Relaxed structures: Pnma BaBr2(100) on P63/mmc BaNiO3(11-20)

1 cell of BaBr2(100) on 1 of BaNiO3(11-20), with [010] along [0001]; the film is strained by −2.0% and −3.6% in the plane and +3.1% along its normal. The learned potential PET-MAD placed the film on the substrate, for up to three pairs of terminations. DFT then relaxed up to 6 Å on each side of the interface, with the rest of the substrate held and the rest of the film rigid, and the same atoms of each slab alone.

The interface (26 Ba, 20 Br, 16 Ni and 48 O atoms), relaxed in r2SCAN+rVV10:
110
Lattice="4.7635 0 0 0 9.7264 0 0 0 57.6" pbc="T T F"
O 3.559 0.714 6.984
O 1.175 9.013 6.983
Ni 2.368 0.001 8.159
Ni 4.75 0.001 8.159
O 1.179 1.463 8.199
Ba 3.561 2.979 8.228
Ba 1.193 6.75 8.224
O 3.559 8.264 8.198
O 3.561 0.742 9.457
O 1.179 8.983 9.459
O 1.192 4.148 9.558
O 3.573 5.578 9.56
Ni 0.001 4.863 10.833
Ni 2.382 4.864 10.833
O 3.572 3.42 10.852
O 1.192 6.306 10.855
Ba 1.184 1.584 10.974
Ba 3.575 8.141 10.973
O 1.192 4.156 12.086
O 3.574 5.57 12.086
O 3.573 0.721 12.513
O 1.191 9.005 12.513
Ni 0 0 13.762
Ni 2.382 0 13.762
O 1.191 1.442 13.762
Ba 3.573 3.242 13.762
Ba 1.191 6.484 13.762
O 3.573 8.284 13.762
O 3.573 0.721 15.011
O 1.191 9.005 15.011
O 1.191 4.142 15.321
O 3.573 5.584 15.321
Ba 1.191 1.621 16.57
O 3.573 3.421 16.57
Ni 0 4.863 16.57
Ni 2.382 4.863 16.57
O 1.191 6.305 16.57
Ba 3.573 8.105 16.57
O 1.191 4.142 17.819
O 3.573 5.584 17.819
O 3.573 0.721 18.129
O 1.191 9.005 18.129
Ni 0 0 19.378
Ni 2.382 0 19.378
O 1.191 1.442 19.378
Ba 3.573 3.242 19.378
Ba 1.191 6.484 19.378
O 3.573 8.284 19.378
O 3.573 0.721 20.626
O 1.191 9.005 20.626
O 1.191 4.142 20.937
O 3.573 5.584 20.937
Ba 1.191 1.621 22.185
O 3.573 3.421 22.185
Ni 0 4.863 22.185
Ni 2.382 4.863 22.185
O 1.191 6.305 22.185
Ba 3.573 8.105 22.185
O 1.191 4.142 23.434
O 3.573 5.584 23.434
O 3.51 0.713 23.803
O 1.129 9.021 23.797
O 1.127 1.432 25.049
Ba 3.612 3.247 24.979
Ba 1.23 6.468 24.984
O 3.509 8.286 25.031
Ni 2.32 9.723 25.049
Ni 4.702 9.722 25.049
O 3.51 0.7 26.316
O 1.129 9.004 26.294
O 1.423 4.142 26.492
O 3.802 5.596 26.508
O 3.801 3.401 27.703
Ba 3.587 7.931 27.745
Ba 1.222 1.762 27.793
Ni 0.224 4.844 27.753
Ni 2.615 4.84 27.76
O 1.417 6.271 27.784
O 1.433 4.113 28.926
O 3.809 5.543 29.006
Br 1.152 8.83 29.921
Ba 0.913 5.529 31.003
Br 0.547 2.318 31.13
Ba 3.011 0.529 32.342
Br 3.279 7.085 32.489
Br 3.071 3.182 34.012
Br 0.688 9.568 34.465
Br 0.741 5.823 35.126
Ba 0.72 2.771 36.237
Ba 3.102 7.634 36.221
Br 3.102 0.9 37.176
Br 3.102 4.805 38.089
Br 0.718 8.043 38.613
Br 0.718 2.225 39.531
Ba 3.1 0.355 40.467
Ba 0.718 5.217 40.484
Br 3.099 7.088 41.421
Br 3.1 3.183 42.339
Br 0.72 9.671 42.862
Br 0.721 5.765 43.776
Ba 0.72 2.771 44.731
Ba 3.102 7.634 44.715
Br 3.103 0.88 45.638
Br 3.102 4.844 46.611
Br 0.722 8.057 47.247
Br 0.719 2.182 47.965
Ba 3.101 0.341 48.849
Ba 0.719 5.186 49.178
Br 3.103 7.215 50.324
Br 3.101 3.295 50.538

The strained slab of Pnma BaBr2(100) alone (10 Ba and 20 Br atoms), relaxed in r2SCAN+rVV10:
30
Lattice="4.7635 0 0 0 9.7264 0 0 0 33.6" pbc="T T F"
Br 0.812 8.146 6.738
Br 0.815 2.338 6.953
Ba 3.195 0.31 8.098
Ba 0.813 5.191 8.427
Br 3.195 7.032 9.312
Br 3.196 3.181 10.03
Br 0.812 9.694 10.667
Br 0.814 5.731 11.638
Ba 3.194 7.621 12.545
Ba 0.812 2.759 12.561
Br 3.195 0.888 13.5
Br 3.195 4.792 14.413
Br 0.811 8.03 14.937
Br 0.811 2.212 15.855
Ba 3.192 0.343 16.791
Ba 0.81 5.205 16.808
Br 3.192 7.076 17.745
Br 3.192 3.171 18.663
Br 0.812 9.659 19.186
Br 0.813 5.752 20.1
Ba 3.194 7.621 21.039
Ba 0.812 2.759 21.055
Br 3.195 0.868 21.962
Br 3.194 4.831 22.934
Br 0.814 8.044 23.57
Br 0.812 2.169 24.289
Ba 3.193 0.328 25.173
Ba 0.811 5.174 25.502
Br 3.195 7.202 26.648
Br 3.194 3.283 26.862

The interface (26 Ba, 20 Br, 16 Ni and 48 O atoms), relaxed in r2SCAN+rVV10:
110
Lattice="4.7635 0 0 0 9.7264 0 0 0 57.6" pbc="T T F"
O 3.559 0.714 6.698
O 1.175 9.013 6.697
Ni 2.368 0.001 7.873
Ni 4.75 0.001 7.873
O 1.179 1.463 7.913
Ba 3.561 2.979 7.942
Ba 1.193 6.75 7.938
O 3.559 8.264 7.912
O 3.561 0.742 9.171
O 1.179 8.983 9.173
O 1.192 4.148 9.272
O 3.573 5.578 9.274
Ni 0.001 4.863 10.547
Ni 2.382 4.864 10.548
O 3.572 3.42 10.566
O 1.192 6.306 10.569
Ba 1.184 1.584 10.688
Ba 3.575 8.141 10.688
O 1.192 4.156 11.8
O 3.574 5.57 11.8
O 3.573 0.721 12.227
O 1.191 9.005 12.227
Ni 0 0 13.476
Ni 2.382 0 13.476
O 1.191 1.442 13.476
Ba 3.573 3.242 13.476
Ba 1.191 6.484 13.476
O 3.573 8.284 13.476
O 3.573 0.721 14.725
O 1.191 9.005 14.725
O 1.191 4.142 15.035
O 3.573 5.584 15.035
Ba 1.191 1.621 16.284
O 3.573 3.421 16.284
Ni 0 4.863 16.284
Ni 2.382 4.863 16.284
O 1.191 6.305 16.284
Ba 3.573 8.105 16.284
O 1.191 4.142 17.533
O 3.573 5.584 17.533
O 3.573 0.721 17.843
O 1.191 9.005 17.843
Ni 0 0 19.092
Ni 2.382 0 19.092
O 1.191 1.442 19.092
Ba 3.573 3.242 19.092
Ba 1.191 6.484 19.092
O 3.573 8.284 19.092
O 3.573 0.721 20.34
O 1.191 9.005 20.34
O 1.191 4.142 20.651
O 3.573 5.584 20.651
Ba 1.191 1.621 21.899
O 3.573 3.421 21.899
Ni 0 4.863 21.899
Ni 2.382 4.863 21.899
O 1.191 6.305 21.899
Ba 3.573 8.105 21.899
O 1.191 4.142 23.148
O 3.573 5.584 23.148
O 3.67 0.713 23.501
O 1.285 9.017 23.508
O 1.287 1.446 24.74
Ba 3.584 3.265 24.712
Ba 1.185 6.471 24.708
O 3.669 8.299 24.746
Ni 0.095 0.009 24.754
Ni 2.476 0.009 24.751
O 3.667 0.724 25.997
O 1.289 9.03 26.015
O 3.41 5.583 26.216
O 1.049 4.129 26.251
O 1.021 6.317 27.423
Ba 1.301 1.815 27.467
O 3.41 3.448 27.485
Ni 2.22 4.888 27.507
Ni 4.608 4.868 27.492
Ba 3.564 7.957 27.467
O 1.02 4.207 28.75
O 3.432 5.607 28.684
Br 3.858 0.739 29.602
Br 1.731 7.603 30.382
Ba 4.282 5.464 31.036
Ba 1.531 0.594 31.93
Br 3.92 2.699 32.524
Br 3.964 8.474 33.428
Br 1.594 5.283 33.918
Br 1.57 1.396 34.989
Ba 3.954 3.265 35.846
Ba 1.573 8.129 35.862
Br 3.955 6.258 36.802
Br 3.955 0.436 37.715
Br 1.571 3.674 38.238
Br 1.571 7.582 39.156
Ba 1.571 0.849 40.11
Ba 3.953 5.713 40.092
Br 3.952 2.72 41.047
Br 3.953 8.541 41.965
Br 1.572 5.303 42.488
Br 1.573 1.396 43.401
Ba 3.954 3.265 44.341
Ba 1.573 8.129 44.357
Br 3.956 6.256 45.379
Br 3.957 0.427 46.113
Br 1.573 3.667 46.739
Br 1.572 7.621 47.781
Ba 1.577 0.948 48.404
Ba 3.958 5.455 48.774
Br 3.96 2.261 49.934
Br 1.577 5.414 50.773

The strained slab of Pnma BaBr2(100) alone (10 Ba and 20 Br atoms), relaxed in r2SCAN+rVV10:
30
Lattice="4.7635 0 0 0 9.7264 0 0 0 34.56" pbc="T T F"
Br 3.883 0.632 6.643
Br 1.503 7.259 7.491
Ba 1.501 0.703 8.626
Ba 3.884 5.957 8.994
Br 3.881 2.904 9.578
Br 3.882 8.688 10.662
Br 1.501 5.416 11.285
Br 1.5 1.535 12.009
Ba 3.881 3.404 13.029
Ba 1.499 8.267 13.045
Br 3.882 6.396 13.985
Br 3.882 0.574 14.898
Br 1.498 3.813 15.421
Br 1.498 7.721 16.339
Ba 1.497 0.987 17.293
Ba 3.88 5.851 17.275
Br 3.879 2.858 18.229
Br 3.88 8.68 19.148
Br 1.499 5.441 19.671
Br 1.5 1.534 20.584
Ba 3.881 3.404 21.523
Ba 1.499 8.267 21.539
Br 3.882 6.394 22.561
Br 3.884 0.566 23.296
Br 1.5 3.806 23.922
Br 1.499 7.76 24.963
Ba 1.504 1.086 25.587
Ba 3.885 5.593 25.957
Br 3.887 2.4 27.117
Br 1.504 5.553 27.956
